Relaxed crystal structures

Rb2Cu2TiSe4 (P42/mcm), relaxed in r2SCAN+rVV10:
{"group": "P4_2/mcm", "cell": {"a": 5.753, "c": 13.672}, "sites": [["Rb", "4i", 0.258, 0.258, 0], ["Cu", "4e", 0, 0.5, 0.25], ["Ti", "2b", 0, 0, 0.25], ["Se", "8o", 0.2432, 0.2432, 0.3495]]}

Rb2TiAl2P4 (P42/mcm), relaxed in r2SCAN+rVV10:
{"group": "P4_2/mcm", "cell": {"a": 5.693, "c": 13.96}, "sites": [["Rb", "4i", 0.2577, 0.2577, 0], ["Al", "4e", 0, 0.5, 0.25], ["Ti", "2b", 0, 0, 0.25], ["P", "8o", 0.2413, 0.2413, 0.3457]]}

Cu2In2TiS4 (P42/mcm), relaxed in r2SCAN+rVV10:
{"group": "P4_2/mcm", "cell": {"a": 5.467, "c": 12.868}, "sites": [["In", "4i", 0.2465, 0.2465, 0], ["Cu", "4e", 0, 0.5, 0.25], ["Ti", "2b", 0, 0, 0.25], ["S", "8o", 0.2414, 0.2414, 0.3504]]}

Cu2Au2TiS4 (P42/mcm), relaxed in r2SCAN+rVV10:
{"group": "P4_2/mcm", "cell": {"a": 5.491, "c": 13.777}, "sites": [["Au", "4i", 0.1968, 0.1968, 0], ["Cu", "4e", 0, 0.5, 0.25], ["Ti", "2b", 0, 0, 0.25], ["S", "8o", 0.2535, 0.2535, 0.1633]]}

Na2Cu2TiSe4 (P42/mcm), relaxed in r2SCAN+rVV10:
{"group": "P4_2/mcm", "cell": {"a": 5.566, "c": 12.803}, "sites": [["Na", "4i", 0.2398, 0.2398, 0], ["Cu", "4e", 0, 0.5, 0.25], ["Ti", "2b", 0, 0, 0.25], ["Se", "8o", 0.2471, 0.2471, 0.3604]]}

Ba2Mg2TiP4 (P42/mcm), relaxed in r2SCAN+rVV10:
{"group": "P4_2/mcm", "cell": {"a": 5.928, "c": 13.046}, "sites": [["Ba", "4i", 0.2565, 0.2565, 0], ["Mg", "4e", 0, 0.5, 0.25], ["Ti", "2b", 0, 0, 0.25], ["P", "8o", 0.228, 0.228, 0.3597]]}

Ba2Zn2TiN4 (P42/mcm), relaxed in r2SCAN+rVV10:
{"group": "P4_2/mcm", "cell": {"a": 5.016, "c": 11.262}, "sites": [["Ba", "4i", 0.2636, 0.2636, 0], ["Zn", "4e", 0, 0.5, 0.25], ["Ti", "2b", 0, 0, 0.25], ["N", "8o", 0.2204, 0.2204, 0.349]]}

Ag2In2TiS4 (P42/mcm), relaxed in r2SCAN+rVV10:
{"group": "P4_2/mcm", "cell": {"a": 5.869, "c": 12.964}, "sites": [["In", "4i", 0.2281, 0.2281, 0], ["Ag", "4e", 0, 0.5, 0.25], ["Ti", "2b", 0, 0, 0.25], ["S", "8o", 0.2154, 0.2154, 0.3602]]}

Rb2Cu2TiTe4 (P42/mcm), relaxed in r2SCAN+rVV10:
{"group": "P4_2/mcm", "cell": {"a": 6.08, "c": 14.672}, "sites": [["Rb", "4i", 0.2501, 0.2501, 0], ["Cu", "4e", 0, 0.5, 0.25], ["Ti", "2b", 0, 0, 0.25], ["Te", "8o", 0.2507, 0.2507, 0.3508]]}

K2Cu2TiS4 (P42/mcm), relaxed in r2SCAN+rVV10:
{"group": "P4_2/mcm", "cell": {"a": 5.496, "c": 12.725}, "sites": [["K", "4i", 0.2596, 0.2596, 0], ["Cu", "4e", 0, 0.5, 0.25], ["Ti", "2b", 0, 0, 0.25], ["S", "8o", 0.241, 0.241, 0.351]]}
